Relaxed structures from a DFT study of the aqueous cleavage of the Si-C bond of SiF3-CH(SiH3)2 (a cluster model of SiC or SiCO) by HF2⁻; 3 further explicit waters

They can include metastable forms and fragments. Learned potentials proposed many of the starting structures.

The reactants' complex (1 C, 5 F, 14 H, 3 O and 3 Si atoms, charge -1, singlet), relaxed in B3LYP-D4 in a continuum of water:
26
pbc="F F F"
F 0.395 2.5 -2.71
Si 0.163 2.086 -1.172
F 1.436 2.712 -0.442
F -1.114 2.95 -0.76
C -0.027 0.281 -1.062
Si -1.636 -0.356 -1.84
Si 1.468 -0.687 -1.712
F -2.082 0.601 2.128
F -0.198 1.813 1.685
O 2.075 0.491 2.058
O 1.19 -2.163 1.836
O -1.58 -1.927 1.403
H -0.089 0.035 0.013
H -1.591 -1.835 -1.912
H -2.805 0.075 -1.039
H -1.769 0.184 -3.216
H 1.282 -2.122 -1.402
H 1.576 -0.519 -3.183
H 2.718 -0.198 -1.08
H -1.165 1.199 1.914
H 2.641 0.705 1.302
H 1.248 1.012 1.91
H 0.224 -2.081 1.677
H 1.511 -1.236 1.903
H -1.816 -1.011 1.684
H -2.055 -2.507 2.016

The products' complex (1 C, 5 F, 14 H, 3 O and 3 Si atoms, charge -1, singlet), relaxed in B3LYP-D4 in a continuum of water:
26
pbc="F F F"
F -2.264 1.215 -2.25
Si -1.286 2.259 -1.36
F -2.571 3.181 -0.803
F -1.072 3.246 -2.711
C 1.539 -0.328 1.167
Si 0.571 0.314 2.633
Si 1.845 -2.172 1.119
F -1.413 1.199 -0.016
F -0.127 3.148 -0.514
O -1.95 -1.44 -0.088
O -0.076 -1.377 -2.045
O 0.178 1.203 -1.995
H 0.995 -0.044 0.253
H -0.771 -0.319 2.706
H 1.285 -0.005 3.9
H 0.399 1.788 2.571
H 2.647 -2.603 2.295
H 0.561 -2.922 1.147
H 2.585 -2.565 -0.108
H -0.457 -1.688 -2.881
H -1.622 -1.843 0.731
H 1.015 1.389 -1.54
H -1.825 -0.473 0.035
H -0.772 -1.542 -1.357
H 0.07 0.19 -2.029
H 2.516 0.188 1.139

An intermediate (1 C, 5 F, 14 H, 3 O and 3 Si atoms, charge -1, singlet), relaxed in B3LYP-D4 in a continuum of water:
26
pbc="F F F"
F 2.402 -2.12 0.32
Si 1.342 -1.439 1.373
F 1.748 -1.42 2.968
F 0.629 -2.972 1.616
C -0.245 -0.66 0.766
Si -1.179 0.194 2.15
Si -1.352 -1.83 -0.192
F 2.24 0.044 1.219
F -0.02 3.059 -0.289
O 1.969 1.816 -0.772
O -1.465 1.611 -2.151
O 0.92 0.392 -2.811
H 0.014 0.162 0.078
H -2.424 0.814 1.625
H -0.356 1.261 2.774
H -1.564 -0.774 3.21
H -2.127 -2.734 0.695
H -2.343 -1.035 -0.971
H -0.586 -2.653 -1.163
H 2.128 1.184 -0.034
H 1.688 1.248 -1.541
H 0.003 0.72 -2.635
H -2.083 1.005 -1.713
H -1.09 2.157 -1.428
H 0.892 -0.558 -2.625
H 0.861 2.529 -0.47

An intermediate (1 C, 5 F, 14 H, 3 O and 3 Si atoms, charge -1, singlet), relaxed in B3LYP-D4 in a continuum of water:
26
pbc="F F F"
F 0.479 -2.588 -1.185
Si -0.319 -1.109 -0.896
F -1.576 -2.008 -0.07
F -1.267 0.35 -0.48
C 1.06 -0.044 -1.761
Si 0.516 1.658 -2.28
Si 2.667 0.032 -0.825
F 0.456 -0.986 0.674
F -1.241 -1.264 -2.325
O 0.423 0.754 2.684
O -2.806 -1.494 2.212
O -1.995 0.893 1.873
H 1.305 -0.564 -2.707
H 1.528 2.287 -3.186
H -0.762 1.672 -3.04
H 0.377 2.598 -1.134
H 3.171 -1.299 -0.393
H 2.594 0.903 0.379
H 3.752 0.618 -1.671
H -2.375 -0.033 2.138
H 0.611 0.133 1.94
H -1.067 0.947 2.313
H 0.956 1.544 2.503
H -2.379 -1.957 2.95
H -1.767 0.763 0.893
H -2.339 -1.804 1.395
